Relaxed surfaces of Tl5TiF9 (Pmc21)

Miller indices refer to the conventional cell with roughly a = 7.8 Å, b = 10.9 Å, c = 6.7 Å. A slab's termination, or an adsorbate's site, needn't be the most stable one. Unless it was free, the lattice is the bulk crystal's, which may come from another functional.

A (110) slab (36 F, 4 Ti and 20 Tl atoms), relaxed in r2SCAN:
60
Lattice="6.7062 0 0 0 13.4689 0 0 0 27.0687" pbc="T T F"
F 2.535 8.67 7.557
F 6.032 4.441 7.961
F 4.385 10.515 8.237
Tl 0.52 6.592 8.366
F 4.91 7.858 8.527
Tl 3.249 13.401 8.461
Tl 6.413 2.175 8.634
F 3.898 2.346 8.888
Tl 3.844 4.928 8.913
Ti 3.558 9.055 9.003
Tl 6.678 11.744 9.364
F 2.225 10.228 9.716
F 2.695 7.655 9.973
F 4.864 13.387 10.338
F 1.681 0.2 10.399
F 1.445 4.199 10.431
F 4.527 9.431 10.636
F 6.013 5.778 10.702
F 5.83 3.144 10.971
Tl 3.308 1.991 11.428
Tl 0.356 8.733 11.572
Ti 0.188 4.504 11.785
F 0.317 11.321 11.815
Tl 3.174 11.477 11.935
Tl 6.597 0.367 12.324
Tl 3.78 7.318 12.498
F 1.231 5.838 12.556
F 1.012 3.2 12.835
F 5.583 4.726 13.104
F 2.323 9.292 13.249
F 5.677 8.877 13.82
F 2.229 13.442 13.964
F 4.365 1.499 14.233
F 4.584 12.33 14.513
Tl 0.427 10.85 14.57
Tl 3.244 4.333 14.745
Tl 6.527 6.692 15.134
Ti 3.541 0.196 15.283
F 3.67 6.847 15.254
Tl 3.709 9.435 15.497
Tl 6.661 2.708 15.641
F 2.477 1.556 16.098
F 1.174 8.737 16.433
F 2.659 12.39 16.367
F 4.798 0.5 16.638
F 5.034 4.499 16.67
F 1.511 4.781 16.731
F 6.048 10.514 17.095
F 5.578 7.94 17.353
Tl 3.325 6.425 17.705
Ti 0.205 9.113 18.066
F 0.545 2.353 18.181
Tl 0.491 13.24 18.156
Tl 3.06 2.524 18.435
F 1.557 10.31 18.542
Tl 6.602 4.767 18.608
Tl 3.873 11.576 18.703
F 1.032 7.653 18.831
F 2.679 0.259 19.108
F 5.888 9.498 19.511

A (110) slab (36 F, 4 Ti and 20 Tl atoms), relaxed in r2SCAN with the first 22 atoms held:
60
Lattice="6.7062 0 0 0 13.4689 0 0 0 27.4303" pbc="T T F"
Tl 0.475 6.286 11.541
Tl 3.261 13.24 11.683
F 3.807 2.322 12.115
Ti 3.544 9.036 12.13
Tl 6.527 2.145 12.241
Tl 3.828 4.929 12.509
Tl 6.614 11.727 12.763
F 2.329 10.275 12.878
F 2.719 7.668 13.105
F 4.708 9.364 13.563
F 1.605 0.082 13.713
F 4.958 0.075 13.718
F 1.355 4.263 13.868
F 6.072 5.958 14.325
F 5.682 3.351 14.552
Tl 3.261 1.9 14.667
Tl 0.475 8.697 14.921
Tl 3.174 11.481 15.189
Ti 0.191 4.591 15.3
F 0.453 11.304 15.316
Tl 6.614 0.386 15.747
Tl 3.828 7.34 15.889
F 1.428 13.318 7.728
F 6.039 1.475 8.192
F 4.285 8.995 8.272
F 5.736 12.239 8.331
Tl 0.452 4.28 8.619
Tl 3.309 11.247 8.562
Tl 3.288 6.873 8.932
Ti 0.178 0.069 9.027
F 0.61 6.825 9.043
Tl 6.506 9.309 9.284
Tl 3.714 2.671 9.593
F 1.304 1.318 9.946
F 0.99 12.17 10.076
F 5.646 0.316 10.5
F 2.182 4.603 10.485
F 5.624 4.327 10.557
F 2.351 8.671 10.715
F 4.334 10.406 11.114
F 4.729 7.803 11.33
F 1.376 5.824 16.1
F 0.981 3.22 16.316
F 5.705 4.955 16.716
F 5.535 9.023 16.945
F 2.271 9.299 16.874
F 2.293 13.31 16.93
F 4.343 1.456 17.355
F 4.657 12.308 17.484
Tl 0.36 10.955 17.838
Tl 3.152 4.318 18.147
Ti 3.531 0.088 18.403
F 3.963 6.802 18.388
Tl 6.642 6.754 18.498
Tl 3.805 9.346 18.811
Tl 6.662 2.38 18.869
F 2.382 1.387 19.099
F 0.932 4.631 19.159
F 2.685 12.151 19.238
F 4.781 0.309 19.702

A (010) slab (18 F, 2 Ti and 10 Tl atoms), relaxed in r2SCAN:
30
Lattice="6.7062 0 0 0 7.8216 0 0 0 25.6568" pbc="T T F"
F 4.854 0 8.153
Tl 6.397 1.862 8.301
F 4.3 3.911 8.272
Tl 6.397 5.96 8.301
F 2.341 2.574 9.569
F 2.341 5.247 9.569
F 0.443 0 9.977
Ti 3.566 3.911 9.973
Tl 3.457 0 10.219
F 4.849 2.551 10.421
F 4.849 5.271 10.421
F 2.994 3.911 11.755
Tl 0.476 1.814 11.919
Tl 0.476 6.007 11.919
F 5.433 0 12.651
F 2.08 0 13.006
Tl 3.829 1.814 13.737
Tl 3.829 6.007 13.737
F 6.347 3.911 13.902
F 1.496 2.551 15.236
F 1.496 5.271 15.236
Tl 0.104 0 15.437
F 3.796 0 15.68
Ti 0.213 3.911 15.684
F 5.694 2.574 16.087
F 5.694 5.247 16.087
Tl 3.044 1.862 17.356
F 0.947 3.911 17.385
Tl 3.044 5.96 17.356
F 1.501 0 17.503

A (100) slab (36 F, 4 Ti and 20 Tl atoms), relaxed in r2SCAN with the first 26 atoms held:
60
Lattice="6.7062 0 0 0 10.9652 0 0 0 30.345" pbc="T T F"
F 2.401 0.359 13.339
F 0.453 2.727 13.339
Tl 3.174 2.944 13.339
F 1.605 5.487 13.339
F 4.958 5.478 13.339
Tl 6.527 8.021 13.339
F 3.807 8.239 13.339
F 5.754 10.606 13.339
Tl 0.475 0.834 15.173
Tl 6.614 4.553 15.172
Tl 3.261 6.412 15.172
Tl 3.828 10.132 15.173
F 4.708 2.165 15.892
F 2.329 3.304 15.921
F 5.682 7.661 15.921
F 1.355 8.8 15.892
F 2.719 1.05 17.25
Ti 3.544 2.73 17.25
F 4.341 4.417 17.25
F 0.988 6.548 17.25
Ti 0.191 8.235 17.25
F 6.072 9.915 17.25
F 4.708 2.165 18.607
F 2.329 3.304 18.578
F 5.682 7.661 18.578
F 1.355 8.8 18.607
Tl 3.921 10.43 7.834
Tl 6.645 4.935 7.892
F 6.006 7.695 8.003
F 4.632 2.166 8.059
F 2.254 3.475 8.2
F 1.672 8.964 8.395
F 6.063 9.978 9.336
F 2.695 1.124 9.43
Ti 3.52 2.832 9.384
F 4.457 4.464 9.364
Ti 0.279 8.34 9.437
F 1.054 6.611 9.56
F 5.665 7.752 10.672
F 4.683 2.234 10.756
F 2.387 3.435 10.791
F 1.251 8.915 10.963
Tl 0.432 0.842 11.436
Tl 3.301 6.404 11.447
Tl 6.636 4.533 11.591
Tl 3.789 10.115 11.578
Tl 0.465 0.864 19.038
Tl 3.233 6.441 19.042
Tl 3.771 10.192 19.513
Tl 6.517 4.522 19.568
F 5.985 10.494 20.905
F 1.776 5.504 20.963
F 2.257 0.494 21.056
F 0.444 2.634 21.132
Tl 2.986 3.027 21.13
F 4.798 5.559 21.117
Tl 6.331 7.939 21.128
F 3.796 8.179 21.079
Tl 0.443 0.731 22.642
Tl 3.201 6.467 22.671

A (120) slab (54 F, 6 Ti and 30 Tl atoms), relaxed in r2SCAN:
90
Lattice="6.7062 0 0 0 19.1035 0 0 0 28.1926" pbc="T T F"
Tl 6.574 17.754 7.317
F 4.228 17.212 7.698
Tl 3.172 15.017 8.026
Tl 0.605 5.291 8.126
F 6.178 2.594 8.159
F 4.253 12.171 8.416
F 1.497 0.862 8.522
F 2.189 10.408 8.65
F 1.13 16.34 9.092
F 5.817 0.167 9.307
Tl 3.857 4.393 9.315
Tl 6.557 13.865 9.319
F 4.651 9.732 9.529
Ti 0.219 1.682 9.579
F 2.184 6.438 9.602
Ti 3.47 11.151 9.726
F 5.773 6.09 9.833
Tl 3.298 18.128 9.823
F 1.306 3.216 9.889
F 4.609 15.544 9.991
Tl 0.539 8.598 10.091
F 2.314 12.62 10.154
F 5.602 2.447 10.71
F 4.683 11.933 11.006
F 0.962 0.874 11.101
F 2.666 10.203 11.2
Tl 3.83 7.448 11.286
Tl 6.615 16.945 11.325
F 0.049 14.392 11.726
F 3.862 4.781 11.758
Tl 6.584 4.698 12.043
Tl 3.816 14.228 12.104
Tl 3.293 2.246 12.307
Tl 0.467 11.828 12.298
F 6.159 8.981 12.687
F 4.394 18.6 12.736
F 1.367 7.201 12.816
F 2.426 16.803 12.876
F 5.704 6.613 13.813
Tl 3.874 10.767 13.794
F 4.836 16.237 13.822
Tl 6.636 1.213 13.854
F 1.628 3.249 14.086
F 4.981 3.266 14.107
Ti 0.235 8.01 14.095
F 2.127 12.71 14.09
F 5.48 12.909 14.102
Ti 3.589 17.61 14.098
Tl 3.283 5.303 14.339
F 1.483 9.382 14.371
Tl 0.521 14.853 14.399
F 2.351 19.006 14.38
F 5.779 8.816 15.317
F 4.72 18.419 15.376
F 1.041 7.019 15.457
F 2.806 16.639 15.505
Tl 6.646 4.27 15.886
Tl 3.82 13.791 15.895
Tl 3.231 1.818 16.15
Tl 0.463 11.391 16.089
F 0.509 1.734 16.435
F 3.402 11.228 16.467
Tl 3.262 8.674 16.867
Tl 0.477 18.171 16.906
F 6.019 15.417 16.993
F 4.315 5.642 17.092
F 1.33 13.687 17.186
F 2.249 4.069 17.482
F 5.667 12.999 18.039
Tl 3.893 17.021 18.102
F 1.255 10.075 18.202
F 4.659 3.3 18.304
F 2.42 0.426 18.359
Tl 6.651 7.491 18.37
Ti 0.117 14.468 18.467
F 5.538 0.077 18.591
Ti 3.572 4.833 18.614
F 1.298 15.887 18.664
Tl 0.504 2.123 18.878
F 2.464 6.349 18.886
Tl 3.204 11.754 18.874
F 4.483 9.279 19.1
F 5.542 15.211 19.542
F 4.85 5.653 19.671
F 0.9 13.448 19.776
F 2.825 3.922 20.033
Tl 3.959 1.224 20.066
Tl 6.525 10.603 20.167
F 0.875 8.407 20.494
Tl 3.221 7.865 20.876
